Relaxed structures: P42/mnm MgF2(100) on Fm-3m CaS(100)

6 cells of MgF2(100) on 5 of CaS(100), with [010] along [01-3]; the film is strained by −1.0% and −2.0% in the plane and +1.8% along its normal. The learned potential PET-MAD placed the film on the substrate, for up to three pairs of terminations. DFT then relaxed up to 6 Å on each side of the interface, with the rest of the substrate held and the rest of the film rigid, and the same atoms of each slab alone.

The interface (35 Ca, 96 F, 48 Mg and 35 S atoms), relaxed in r2SCAN+rVV10:
214
Lattice="4.0193 8.0386 0 -8.0386 4.0193 0 0 0 51.2" pbc="T T F"
S -2.006 2.008 6.783
S -6.026 6.027 6.783
S -2.006 6.027 6.783
S 2.013 6.027 6.783
S -2.006 10.046 6.783
Ca -4.016 4.017 6.864
Ca 0.003 4.017 6.864
Ca -4.016 8.036 6.864
Ca 0.003 8.036 6.864
Ca -4.016 12.055 6.864
Ca -2.007 2.009 9.623
Ca -6.027 6.028 9.623
Ca -2.007 6.028 9.623
Ca 2.012 6.028 9.623
Ca -2.007 10.047 9.623
S 0 -0.001 9.658
S -4.019 4.019 9.658
S 0 4.019 9.658
S -4.019 8.038 9.658
S 0 8.038 9.658
Ca 0 0 12.481
S -2.01 2.01 12.481
Ca -4.019 4.019 12.481
Ca 0 4.019 12.481
S -6.029 6.029 12.481
S -2.01 6.029 12.481
S 2.01 6.029 12.481
Ca -4.019 8.039 12.481
Ca 0 8.039 12.481
S -2.01 10.048 12.481
S 0 0 15.323
Ca -2.01 2.01 15.323
S -4.019 4.019 15.323
S 0 4.019 15.323
Ca -6.029 6.029 15.323
Ca -2.01 6.029 15.323
Ca 2.01 6.029 15.323
S -4.019 8.039 15.323
S 0 8.039 15.323
Ca -2.01 10.048 15.323
Ca 0 0 18.165
S -2.01 2.01 18.165
Ca -4.019 4.019 18.165
Ca 0 4.019 18.165
S -6.029 6.029 18.165
S -2.01 6.029 18.165
S 2.01 6.029 18.165
Ca -4.019 8.039 18.165
Ca 0 8.039 18.165
S -2.01 10.048 18.165
Ca -1.996 2.02 21.019
S -4.054 4.003 20.967
S 0.024 4.042 21.029
Ca -6.072 6.012 21.038
Ca -2.026 6 20.996
Ca 2.023 6.049 21.029
S -4.063 8.013 20.95
S 0.004 8.025 20.999
S 3.998 8.045 21.041
Ca -2.049 10.037 20.978
Ca -4.09 3.918 23.739
Ca -4.028 7.96 23.702
S -2.096 9.971 23.721
S -1.978 2.092 23.829
S -2.102 5.917 23.782
Ca -0.104 8.065 23.775
Ca 0.019 4.113 23.877
Ca -8.01 4.029 24.009
S -6.083 6.052 23.991
S 2.076 6.097 24.049
F -3.902 2.853 25.918
F -1.026 7.703 25.878
F -4.221 7.994 25.973
F -1.009 0.814 26.21
F -6.525 3.831 26.215
F 0.518 4.951 26.226
Mg -2.154 2.368 26.651
Mg 2.471 5.214 26.67
Mg -2.626 8.158 27.02
Mg 0.614 1.25 27.073
Mg -4.831 3.93 27.138
Mg -0.087 6.577 27.094
F -0.405 2.805 27.689
F 1.726 6.795 27.709
F -2.985 4.125 27.801
F -5.641 5.555 27.822
F -3.705 9.588 27.791
F -1.054 8.008 28.183
F -2.757 1.389 28.304
F 2.002 4.13 28.33
F -3.322 6.803 28.338
F -5.363 2.722 28.507
F -0.706 5.455 28.494
F 0.065 0.17 28.582
Mg 0.23 3.921 29.255
Mg -2.456 5.27 29.313
Mg -5.076 6.712 29.283
Mg 2.269 7.976 29.259
Mg -0.398 9.302 29.418
Mg -3.132 10.633 29.358
F 1.183 2.449 30.162
F -1.514 3.769 30.201
F -4.213 5.149 30.182
F 3.145 6.465 30.202
F 0.571 7.816 30.251
F -2.186 9.178 30.276
F -1.179 1.128 30.755
F -3.837 2.472 30.79
F -6.53 3.781 30.805
F 0.834 5.114 30.754
F -1.853 6.474 30.771
F -4.509 7.834 30.755
Mg 0.581 1.272 31.675
Mg -2.099 2.612 31.675
Mg -4.778 3.951 31.675
Mg 2.591 5.291 31.675
Mg -0.089 6.631 31.675
Mg -2.768 7.971 31.675
F -0.353 2.75 32.585
F -3.033 4.089 32.585
F -5.712 5.429 32.585
F 1.657 6.769 32.585
F -1.023 8.109 32.585
F -3.702 9.448 32.585
F -0.019 0.068 33.1
F -2.698 1.408 33.1
F -5.378 2.748 33.1
F 1.991 4.087 33.1
F -0.688 5.427 33.1
F -3.368 6.767 33.1
Mg 0.246 3.951 34.01
Mg -2.433 5.291 34.01
Mg -5.113 6.631 34.01
Mg 2.256 7.971 34.01
Mg -0.424 9.31 34.01
Mg -3.103 10.65 34.01
F 1.18 2.474 34.921
F -1.499 3.814 34.921
F -4.179 5.154 34.921
F 3.19 6.493 34.921
F 0.51 7.833 34.921
F -2.169 9.173 34.921
F -1.165 1.135 35.436
F -3.845 2.474 35.436
F -6.524 3.814 35.436
F 0.844 5.154 35.436
F -1.835 6.494 35.436
F -4.515 7.833 35.436
Mg 0.581 1.272 36.346
Mg -2.099 2.612 36.346
Mg -4.778 3.951 36.346
Mg 2.591 5.291 36.346
Mg -0.089 6.631 36.346
Mg -2.768 7.971 36.346
F -0.353 2.75 37.255
F -3.033 4.089 37.255
F -5.712 5.429 37.255
F 1.657 6.769 37.255
F -1.023 8.109 37.255
F -3.702 9.448 37.255
F -0.019 0.068 37.771
F -2.698 1.408 37.771
F -5.378 2.748 37.771
F 1.991 4.087 37.771
F -0.688 5.427 37.771
F -3.368 6.767 37.771
Mg 0.246 3.951 38.681
Mg -2.433 5.291 38.681
Mg -5.113 6.631 38.681
Mg 2.256 7.971 38.681
Mg -0.424 9.31 38.681
Mg -3.103 10.65 38.681
F 1.169 2.448 39.571
F -1.51 3.788 39.571
F -4.19 5.128 39.571
F 3.179 6.467 39.571
F 0.499 7.807 39.571
F -2.18 9.147 39.571
F -1.178 1.102 40.154
F -3.857 2.442 40.154
F -6.537 3.781 40.154
F 0.832 5.121 40.154
F -1.847 6.461 40.154
F -4.527 7.801 40.154
Mg 0.585 1.276 41.032
Mg -2.095 2.616 41.032
Mg -4.775 3.956 41.032
Mg 2.594 5.296 41.032
Mg -0.085 6.635 41.032
Mg -2.765 7.975 41.032
F -0.32 2.815 41.89
F -3 4.154 41.89
F -5.679 5.494 41.89
F 1.689 6.834 41.89
F -0.99 8.174 41.89
F -3.67 9.513 41.89
F 0.038 0.183 42.574
F -2.641 1.523 42.574
F -5.321 2.863 42.574
F 2.048 4.203 42.574
F -0.632 5.543 42.574
F -3.311 6.882 42.574
Mg 0.225 3.906 43.403
Mg -2.454 5.246 43.403
Mg -5.134 6.586 43.403
Mg 2.235 7.926 43.403
Mg -0.445 9.265 43.403
Mg -3.124 10.605 43.403
F 1.283 2.673 44.38
F -1.396 4.013 44.38
F -4.076 5.353 44.38
F 3.293 6.693 44.38
F 0.614 8.032 44.38
F -2.066 9.372 44.38

The strained slab of P42/mnm MgF2(100) alone (96 F and 48 Mg atoms), relaxed in r2SCAN+rVV10:
144
Lattice="4.0193 8.0386 0 -8.0386 4.0193 0 0 0 32" pbc="T T F"
F -1.103 1.299 6.819
F -3.782 2.639 6.819
F -6.462 3.979 6.819
F 0.907 5.319 6.819
F -1.772 6.658 6.819
F -4.452 7.998 6.819
Mg 0.528 1.21 7.772
Mg -2.152 2.55 7.772
Mg -4.831 3.89 7.772
Mg 2.537 5.23 7.772
Mg -0.142 6.57 7.772
Mg -2.822 7.909 7.772
F -0.328 2.849 8.601
F -3.007 4.188 8.601
F -5.687 5.528 8.601
F 1.682 6.868 8.601
F -0.998 8.208 8.601
F -3.677 9.547 8.601
F -0.017 0.122 9.288
F -2.696 1.461 9.288
F -5.376 2.801 9.288
F 1.993 4.141 9.288
F -0.687 5.481 9.288
F -3.366 6.82 9.288
Mg 0.219 3.942 10.137
Mg -2.461 5.282 10.137
Mg -5.141 6.621 10.137
Mg 2.228 7.961 10.137
Mg -0.451 9.301 10.137
Mg -3.131 10.641 10.137
F 1.136 2.427 11.021
F -1.544 3.767 11.021
F -4.223 5.107 11.021
F 3.146 6.446 11.021
F 0.466 7.786 11.021
F -2.213 9.126 11.021
F -1.208 1.091 11.608
F -3.887 2.43 11.608
F -6.567 3.77 11.608
F 0.802 5.11 11.608
F -1.878 6.45 11.608
F -4.557 7.789 11.608
Mg 0.549 1.255 12.496
Mg -2.131 2.595 12.496
Mg -4.81 3.935 12.496
Mg 2.559 5.274 12.496
Mg -0.121 6.614 12.496
Mg -2.8 7.954 12.496
F -0.385 2.733 13.406
F -3.064 4.073 13.406
F -5.744 5.412 13.406
F 1.625 6.752 13.406
F -1.055 8.092 13.406
F -3.734 9.432 13.406
F -0.05 0.051 13.921
F -2.73 1.391 13.921
F -5.41 2.731 13.921
F 1.959 4.071 13.921
F -0.72 5.41 13.921
F -3.4 6.75 13.921
Mg 0.214 3.935 14.831
Mg -2.465 5.274 14.831
Mg -5.145 6.614 14.831
Mg 2.224 7.954 14.831
Mg -0.456 9.294 14.831
Mg -3.135 10.633 14.831
F 1.149 2.457 15.742
F -1.531 3.797 15.742
F -4.211 5.137 15.742
F 3.158 6.477 15.742
F 0.479 7.816 15.742
F -2.201 9.156 15.742
F -1.197 1.118 16.257
F -3.877 2.457 16.257
F -6.556 3.797 16.257
F 0.812 5.137 16.257
F -1.867 6.477 16.257
F -4.547 7.817 16.257
Mg 0.549 1.255 17.167
Mg -2.131 2.595 17.167
Mg -4.81 3.935 17.167
Mg 2.559 5.274 17.167
Mg -0.121 6.614 17.167
Mg -2.8 7.954 17.167
F -0.385 2.733 18.076
F -3.064 4.073 18.076
F -5.744 5.412 18.076
F 1.625 6.752 18.076
F -1.055 8.092 18.076
F -3.734 9.432 18.076
F -0.05 0.051 18.592
F -2.73 1.391 18.592
F -5.41 2.731 18.592
F 1.959 4.071 18.592
F -0.72 5.41 18.592
F -3.4 6.75 18.592
Mg 0.214 3.935 19.502
Mg -2.465 5.274 19.502
Mg -5.145 6.614 19.502
Mg 2.224 7.954 19.502
Mg -0.456 9.294 19.502
Mg -3.135 10.633 19.502
F 1.137 2.431 20.392
F -1.542 3.771 20.392
F -4.222 5.111 20.392
F 3.147 6.45 20.392
F 0.467 7.79 20.392
F -2.212 9.13 20.392
F -1.21 1.085 20.975
F -3.889 2.425 20.975
F -6.569 3.765 20.975
F 0.8 5.104 20.975
F -1.879 6.444 20.975
F -4.559 7.784 20.975
Mg 0.553 1.259 21.853
Mg -2.127 2.599 21.853
Mg -4.806 3.939 21.853
Mg 2.562 5.279 21.853
Mg -0.117 6.619 21.853
Mg -2.797 7.958 21.853
F -0.352 2.798 22.711
F -3.032 4.138 22.711
F -5.711 5.477 22.711
F 1.657 6.817 22.711
F -1.022 8.157 22.711
F -3.702 9.497 22.711
F 0.006 0.167 23.395
F -2.673 1.506 23.395
F -5.353 2.846 23.395
F 2.016 4.186 23.395
F -0.664 5.526 23.395
F -3.343 6.866 23.395
Mg 0.193 3.89 24.224
Mg -2.486 5.229 24.224
Mg -5.166 6.569 24.224
Mg 2.203 7.909 24.224
Mg -0.476 9.249 24.224
Mg -3.156 10.588 24.224
F 1.252 2.657 25.201
F -1.428 3.996 25.201
F -4.108 5.336 25.201
F 3.261 6.676 25.201
F 0.582 8.016 25.201
F -2.098 9.355 25.201
